Relaxed surfaces of Ta3C6Ti6O6Ba (C2/m)

Miller indices refer to the conventional cell with roughly a = 5.3 Å, b = 9.2 Å, c = 11.4 Å, beta = 98.9°. A slab's termination, or an adsorbate's site, needn't be the most stable one. Unless it was free, the lattice is the bulk crystal's, which may come from another functional.

A (001) slab with C4Ta3Ti6O6 beyond the crystal's formula (1 Ba, 10 C, 12 O, 6 Ta and 12 Ti atoms), relaxed in r2SCAN:
41
Lattice="5.2945 0 0 2.6472 4.5901 0 0 0 34.3343" pbc="T T F"
O 3.645 0.045 8.018
O 6.125 1.479 8.019
O 3.645 2.911 8.019
Ti 2.511 1.48 8.854
Ti 5.451 3.179 8.854
Ti 2.804 4.37 8.855
C 1.825 3.008 10.146
C 4.472 4.538 10.146
Ta 1.025 1.48 11.509
Ta 3.548 3.081 11.51
Ta 6.196 4.468 11.509
C 2.703 1.478 12.789
C 5.358 3.012 12.789
C 2.712 4.532 12.786
Ti 4.469 1.485 13.941
Ti 1.821 2.985 14.048
Ti 4.496 4.531 14.047
O 0.947 1.461 15.076
O 3.566 3.052 15.083
O 6.251 4.526 15.076
Ba 0.034 0 17.167
O 1.758 0.064 19.258
O 4.443 1.538 19.251
O 7.062 3.129 19.259
Ti 3.513 0.059 20.287
Ti 6.188 1.605 20.286
Ti 3.54 3.105 20.394
C 5.297 0.058 21.549
C 2.651 1.578 21.545
C 5.306 3.112 21.545
Ta 1.813 0.122 22.825
Ta 4.461 1.509 22.824
Ta 6.984 3.11 22.825
C 3.537 0.052 24.189
C 6.184 1.582 24.189
Ti 5.205 0.22 25.479
Ti 2.558 1.411 25.48
Ti 5.498 3.11 25.48
O 4.364 1.679 26.316
O 1.884 3.111 26.316
O 4.364 4.545 26.316

A (001) slab (2 Ba, 12 C, 12 O, 6 Ta and 12 Ti atoms), relaxed in r2SCAN:
44
Lattice="5.2945 0 0 0 9.1801 0 0 0 27.1528" pbc="T T F"
Ba 4.436 4.59 8.216
O 0.873 4.59 9.943
O 3.557 0 10.029
O 0.906 1.544 10.032
O 3.573 3.103 9.955
O 3.573 6.077 9.955
O 0.906 7.636 10.032
Ti 0.011 0 10.96
Ti 2.646 1.511 10.982
Ti 2.646 7.669 10.982
Ti 0.032 3.025 11.1
Ti 2.64 4.59 11.112
Ti 0.032 6.155 11.1
C 1.793 0 12.231
C 4.431 1.529 12.246
C 4.431 7.651 12.246
C 1.79 3.059 12.261
C 4.431 4.59 12.274
C 1.79 6.121 12.261
Ta 3.575 0 13.548
Ta 0.919 1.529 13.567
Ta 3.538 3.061 13.586
Ta 0.882 4.59 13.605
Ta 3.538 6.119 13.586
Ta 0.919 7.651 13.567
C 0.025 0 14.879
C 2.667 1.531 14.892
C 0.026 3.061 14.907
C 2.664 4.59 14.922
C 0.026 6.119 14.907
C 2.667 7.649 14.892
Ti 1.817 0 16.041
Ti 4.425 1.565 16.053
Ti 4.425 7.615 16.053
Ti 1.81 3.079 16.171
Ti 4.446 4.59 16.193
Ti 1.81 6.101 16.171
O 3.551 3.046 17.121
O 0.9 4.59 17.124
O 3.551 6.134 17.121
O 3.584 0 17.21
O 0.884 1.487 17.197
O 0.884 7.693 17.197
Ba 0.021 0 18.937

A (001) slab with Ba beyond the crystal's formula (2 Ba, 6 C, 6 O, 3 Ta and 6 Ti atoms), relaxed in r2SCAN:
23
Lattice="5.2945 0 0 2.6472 4.5901 0 0 0 27.1528" pbc="T T F"
Ba 1.775 0 8.125
O 3.508 0 9.946
O 0.922 1.503 9.947
O 3.57 3.087 9.947
Ti 5.293 0 11.092
Ti 2.685 1.554 11.077
Ti 5.332 3.037 11.077
C 1.787 0 12.25
C 4.434 1.531 12.246
C 1.787 3.059 12.246
Ta 3.552 0 13.576
Ta 0.905 1.54 13.576
Ta 3.552 3.05 13.576
C 0.023 0 14.903
C 2.67 1.531 14.906
C 5.317 3.059 14.906
Ti 1.811 0 16.061
Ti 4.419 1.554 16.076
Ti 1.772 3.037 16.076
O 3.597 0 17.207
O 0.887 1.503 17.206
O 3.535 3.087 17.206
Ba 0.034 0 19.028

A (001) slab with BaC6Ta3Ti6O4 beyond the crystal's formula (4 Ba, 24 C, 22 O, 12 Ta and 24 Ti atoms), relaxed in r2SCAN:
86
Lattice="5.2987 0 0 0.0085 9.1728 0 0 0 38.5057" pbc="T T F"
Ba 3.535 3.034 8.189
O 4.417 1.532 9.938
O 1.815 3.029 9.927
O 4.422 4.53 9.938
O 1.767 6.081 10.024
O 1.773 9.157 10.026
Ti 2.484 7.613 11.02
Ti 0.049 0.1 11.073
Ti 2.67 1.468 11.089
Ti 0.059 3.029 11.097
Ti 2.671 4.584 11.097
Ti 0.056 5.955 11.066
C 3.558 6.102 12.221
C 0.882 7.616 12.218
C 3.559 9.132 12.224
C 0.893 1.496 12.259
C 3.553 3.029 12.259
C 0.896 4.563 12.257
Ta 4.424 7.614 13.541
Ta 4.425 1.505 13.585
Ta 1.779 3.029 13.585
Ta 4.434 4.558 13.584
Ta 1.791 6.088 13.571
Ta 1.799 9.145 13.571
C 2.661 1.501 14.907
C 0.022 3.03 14.907
C 2.664 4.558 14.902
C 0.013 6.096 14.895
C 2.679 7.616 14.897
C 0.016 9.135 14.889
Ti 0.911 1.523 16.107
Ti 3.563 3.016 16.097
Ti 0.882 4.558 16.108
Ti 3.561 6.108 16.099
Ti 0.911 7.602 16.088
Ti 3.537 9.143 16.101
O 4.444 1.471 17.166
O 1.79 3.052 17.174
O 4.409 4.563 17.168
O 1.799 6.065 17.16
O 4.449 7.639 17.161
O 1.761 9.143 17.159
Ba 2.667 4.559 19.253
Ba 0.029 9.142 19.253
O 0.897 1.476 21.332
O 3.542 3.057 21.339
O 0.935 4.557 21.347
O 3.545 6.062 21.344
O 0.897 7.636 21.345
O 3.586 9.138 21.338
Ti 4.423 1.512 22.409
Ti 1.776 3.005 22.399
Ti 4.458 4.558 22.405
Ti 1.785 6.099 22.417
Ti 4.434 7.593 22.406
Ti 1.813 9.143 22.398
C 2.665 1.499 23.599
C 0.026 3.027 23.598
C 2.679 4.566 23.617
C 0.017 6.085 23.609
C 2.683 7.605 23.611
C 0.032 9.143 23.603
Ta 0.908 1.499 24.92
Ta 3.561 3.023 24.92
Ta 0.897 4.556 24.934
Ta 0.905 7.613 24.935
Ta 3.56 9.143 24.921
Ta 3.57 6.087 24.965
C 4.433 1.499 26.247
C 1.794 3.032 26.247
C 1.8 9.138 26.248
C 4.435 4.569 26.282
C 1.814 6.085 26.288
C 4.436 7.599 26.284
Ti 2.628 1.499 27.409
Ti 0.017 3.06 27.417
Ti 2.638 4.428 27.433
Ti 2.64 7.746 27.439
Ti 0.025 9.117 27.409
Ti 0.212 6.087 27.485
O 0.923 4.544 28.48
O 0.929 7.62 28.482
O 0.873 1.499 28.578
O 3.569 2.996 28.567
O 3.572 9.171 28.568
Ba 4.451 1.494 30.317
